Relaxed point defects in BaO (F-43m)

Each is one defect in a periodic cell, named by the atoms that it adds and removes. Nearby atoms may have rearranged, and its site needn't be the most stable one. Unless it was free, the lattice is the bulk crystal's, which may come from another functional.

Cs in place of one Ba atom (Ba26CsO27, charge +1), loosely relaxed in r2SCAN:
54
Lattice="-8.8876 0 8.8876 0 8.8876 8.8876 -8.8876 8.8876 0" pbc="T T T"
Ba -5.983 5.855 0.273
Ba -8.641 5.864 2.895
Ba -3.016 5.949 3.015
O -10.373 10.158 4.236
O -4.44 4.336 4.442
O -7.366 7.444 4.411
Ba -8.872 3.13 5.813
Ba -11.996 11.5 5.791
Ba -5.869 5.939 5.872
Ba -11.853 6.002 5.939
Ba -8.851 8.889 5.922
Ba -0.274 5.856 5.981
O -10.597 13.038 7.2
O -7.38 4.522 7.38
O -4.41 7.446 7.367
O -10.367 7.454 7.412
O -13.545 10.168 7.412
O -7.413 10.444 7.413
O -8.283 15.724 8.281
Ba -2.894 5.865 8.642
Ba -11.969 3.128 8.908
Ba -5.815 3.129 8.875
Ba -8.89 5.941 8.891
Ba -11.854 8.899 8.924
Ba -5.92 8.891 8.853
Ba -8.889 11.925 8.891
Cs -8.986 0.617 8.988
O -9.344 15.586 9.345
O -10.4 4.517 10.397
O -13.358 7.461 10.412
O -7.412 7.457 10.367
O -4.232 10.157 10.372
O -10.366 10.455 10.364
O -13.187 13.58 10.351
O -16.047 10.876 10.625
O -7.197 13.036 10.599
Ba -11.742 17.529 11.745
Ba -11.843 11.961 11.844
Ba -5.938 6.003 11.853
Ba -8.923 8.901 11.855
Ba -14.799 9.045 11.866
Ba -8.911 3.129 11.97
Ba -5.785 11.5 11.996
O -10.351 13.581 13.186
O -13.338 10.513 13.337
O -10.413 7.462 13.356
O -13.358 16.48 13.359
O -7.409 10.168 13.544
O -16.327 13.572 13.475
Ba -11.866 9.045 14.799
Ba -14.83 11.965 14.829
Ba -14.983 17.538 14.984
O -10.621 10.874 16.043
O -13.478 13.572 16.326

Cs in place of one Ba atom (Ba26CsO27, charge +3, atomic moments summing to 1.8 μB), loosely relaxed in r2SCAN:
54
Lattice="-8.8876 0 8.8876 0 8.8876 8.8876 -8.8876 8.8876 0" pbc="T T T"
Ba -6.085 5.899 0.2
Ba -8.753 6.046 2.761
Ba -3.027 5.815 3.02
Ba -8.946 11.951 3.191
O -10.383 10.12 4.349
O -7.338 7.339 4.355
O -4.451 4.21 4.456
Ba -8.889 3.22 5.714
Ba -5.869 5.833 5.874
Ba -8.85 8.755 5.946
Ba -11.94 11.549 5.917
Ba -11.925 5.992 5.951
Ba -5.975 11.898 5.989
Ba -0.212 5.884 6.081
O -4.347 7.332 7.346
O -7.386 4.407 7.407
O -10.391 7.357 7.446
O -7.419 10.337 7.415
O -10.584 13.131 7.375
O -13.493 10.22 7.514
O -8.822 15.868 8.75
Ba -2.754 6.037 8.759
Ba -5.949 8.755 8.845
Cs -8.885 1.042 8.912
Ba -8.924 5.838 8.925
Ba -8.926 11.773 8.907
Ba -3.174 11.965 8.948
Ba -14.58 12.093 8.901
Ba -11.876 8.807 8.964
O -10.408 4.328 10.425
O -13.385 7.329 10.443
O -7.45 7.362 10.393
O -4.354 10.127 10.364
O -10.43 10.379 10.428
O -13.12 13.712 10.367
O -7.386 13.139 10.556
O -15.967 10.846 10.697
Ba -11.827 11.998 11.835
Ba -5.96 5.992 11.928
Ba -8.975 8.806 11.875
Ba -14.723 8.954 11.907
Ba -5.91 11.567 11.922
Ba -11.878 17.588 11.863
O -10.351 13.706 13.119
O -13.321 10.511 13.344
O -10.447 7.326 13.391
O -13.452 16.482 13.443
O -7.517 10.243 13.464
O -16.373 13.497 13.518
Ba -11.886 8.957 14.752
Ba -15.046 17.693 15.019
O -10.663 10.842 15.993
O -13.511 13.505 16.378
O -16.714 16.376 16.694

Cs in place of one Ba atom (Ba26CsO27, charge +2, atomic moments summing to 0.9 μB), loosely relaxed in r2SCAN:
54
Lattice="-8.8876 0 8.8876 0 8.8876 8.8876 -8.8876 8.8876 0" pbc="T T T"
Ba -3.15 3.091 0.08
Ba -6.06 5.911 0.184
Ba -8.738 5.988 2.756
Ba -3.018 5.908 3.023
Ba -0.08 3.091 3.151
O -7.392 7.366 4.342
O -10.413 10.16 4.335
O -4.457 4.33 4.464
Ba -8.913 3.196 5.786
Ba -5.881 5.907 5.883
Ba -8.877 8.797 5.927
Ba -11.962 11.608 5.893
Ba -11.913 5.972 5.962
Ba -5.963 11.892 5.963
Ba -0.18 5.912 6.064
O -10.57 13.122 7.349
O -7.396 4.492 7.394
O -10.402 7.399 7.429
O -4.341 7.37 7.389
O -7.408 10.33 7.408
O -13.507 10.292 7.489
Ba -2.758 5.99 8.739
O -8.726 15.639 8.735
Ba -5.789 3.194 8.911
Ba -8.923 5.905 8.925
Ba -5.924 8.799 8.879
Ba -11.886 8.872 8.93
Ba -8.892 11.81 8.898
Cs -9.092 0.72 9.081
O -13.133 13.653 10.349
O -10.419 4.434 10.419
O -13.377 7.401 10.415
O -7.43 7.401 10.403
O -4.333 10.159 10.415
O -10.394 10.394 10.396
O -16.064 10.794 10.641
O -7.343 13.119 10.576
Ba -11.819 11.976 11.816
Ba -5.962 5.974 11.913
Ba -8.927 8.874 11.891
Ba -14.767 8.969 11.876
Ba -11.892 17.579 11.896
Ba -5.885 11.608 11.969
O -10.354 13.653 13.126
O -13.321 10.498 13.312
O -10.413 7.404 13.383
O -7.485 10.293 13.511
O -16.352 13.466 13.488
O -13.454 16.448 13.454
Ba -11.879 8.975 14.763
Ba -15.042 17.688 15.046
O -10.648 10.8 16.055
O -13.49 13.467 16.352
O -16.676 16.35 16.678

Cs in place of one Ba atom (Ba63CsO64, charge -1), relaxed in r2SCAN:
128
Lattice="-11.8501 0 11.8501 0 11.8501 11.8501 -11.8501 11.8501 0" pbc="T T T"
Ba -2.981 2.983 -0.001
Ba -5.924 5.923 0.012
Cs -11.848 11.85 0.004
Ba -11.849 8.864 2.986
Ba -14.834 11.847 2.986
O -4.443 4.444 4.444
O -7.406 7.407 4.444
O -10.369 10.373 4.475
O -13.326 13.329 4.475
Ba -5.923 0.01 5.924
Ba -11.834 5.924 5.924
Ba -5.924 5.926 5.925
Ba -0.011 5.924 5.925
Ba -8.889 8.888 5.929
Ba -11.849 11.849 5.932
Ba -5.924 11.833 5.924
Ba -14.81 14.811 5.928
O -7.405 4.444 7.406
O -10.366 7.412 7.412
O -4.443 7.407 7.407
O -13.337 10.362 7.413
O -7.413 10.365 7.413
O -16.287 13.333 7.412
O -10.362 13.337 7.414
O -13.333 16.288 7.413
Ba -11.849 2.985 8.863
Ba -8.887 5.928 8.888
Ba -11.852 8.886 8.887
Ba -5.928 8.889 8.89
Ba -20.713 11.847 8.866
Ba -14.812 11.847 8.887
Ba -2.984 11.85 8.864
Ba -8.887 11.851 8.888
Ba -17.771 14.811 8.888
Ba -11.847 14.812 8.887
Ba -14.81 17.772 8.889
O -10.368 4.474 10.372
O -13.337 7.411 10.363
O -7.412 7.413 10.366
O -16.285 10.361 10.362
O -10.371 10.37 10.371
O -4.474 10.371 10.373
O -19.224 13.329 10.372
O -13.328 13.328 10.371
O -7.413 13.337 10.363
O -16.286 16.286 10.365
O -10.361 16.285 10.361
O -13.326 19.225 10.372
Ba -5.923 5.924 11.835
Ba -20.714 8.865 11.849
Ba -14.812 8.885 11.848
Ba -17.767 11.849 11.849
Ba -8.887 14.812 11.848
Ba -11.848 17.767 11.849
Ba -11.848 5.93 11.85
Ba -8.887 8.886 11.852
Ba -11.85 11.849 11.85
Ba -5.931 11.849 11.851
Ba -20.711 14.836 11.853
Ba -14.812 14.811 11.852
Ba -14.835 20.713 11.852
O -13.325 4.474 13.33
O -16.287 7.412 13.333
O -10.362 7.413 13.338
O -19.224 10.372 13.329
O -13.329 10.37 13.329
O -7.412 10.362 13.338
O -16.286 13.336 13.337
O -10.371 13.328 13.329
O -4.473 13.328 13.329
O -19.222 16.325 13.338
O -13.336 16.285 13.337
O -7.412 16.288 13.334
O -16.323 19.224 13.337
O -10.37 19.225 13.327
O -22.026 13.52 13.52
O -13.518 22.029 13.519
Ba -14.81 5.928 14.811
Ba -17.772 8.887 14.811
Ba -11.847 8.886 14.812
Ba -8.886 11.847 14.813
Ba -20.711 11.851 14.837
Ba -14.812 11.851 14.812
Ba -23.696 14.835 14.836
Ba -17.777 14.815 14.816
Ba -11.851 14.811 14.813
Ba -5.927 14.811 14.812
Ba -20.732 17.771 14.816
Ba -14.814 17.777 14.816
Ba -8.888 17.772 14.811
Ba -17.77 20.732 14.815
O -13.333 7.412 16.288
O -16.286 10.364 16.286
O -10.361 10.361 16.285
O -19.223 13.338 16.326
O -13.336 13.336 16.287
O -7.411 13.333 16.288
O -22.21 16.322 16.323
O -16.294 16.295 16.296
O -10.364 16.286 16.286
O -13.335 19.225 16.323
O -19.252 19.252 16.297
O -16.32 22.21 16.322
Ba -14.81 8.888 17.772
Ba -11.848 11.848 17.768
Ba -20.732 14.815 17.772
Ba -14.815 14.814 17.778
Ba -8.887 14.81 17.772
Ba -17.773 17.773 17.775
Ba -20.733 20.733 17.779
Ba -14.814 20.731 17.772
O -13.326 10.37 19.225
O -16.324 13.335 19.225
O -10.368 13.327 19.224
O -13.335 16.323 19.224
O -22.211 19.227 19.228
O -19.225 22.212 19.228
O -19.252 16.296 19.255
O -16.295 19.252 19.254
Ba -17.77 14.813 20.734
Ba -20.732 17.778 20.735
Ba -14.814 17.769 20.734
Ba -23.696 20.714 20.716
Ba -17.777 20.733 20.734
O -13.515 13.517 22.029
O -22.031 22.033 22.033
O -16.32 16.319 22.214
O -19.226 19.228 22.213
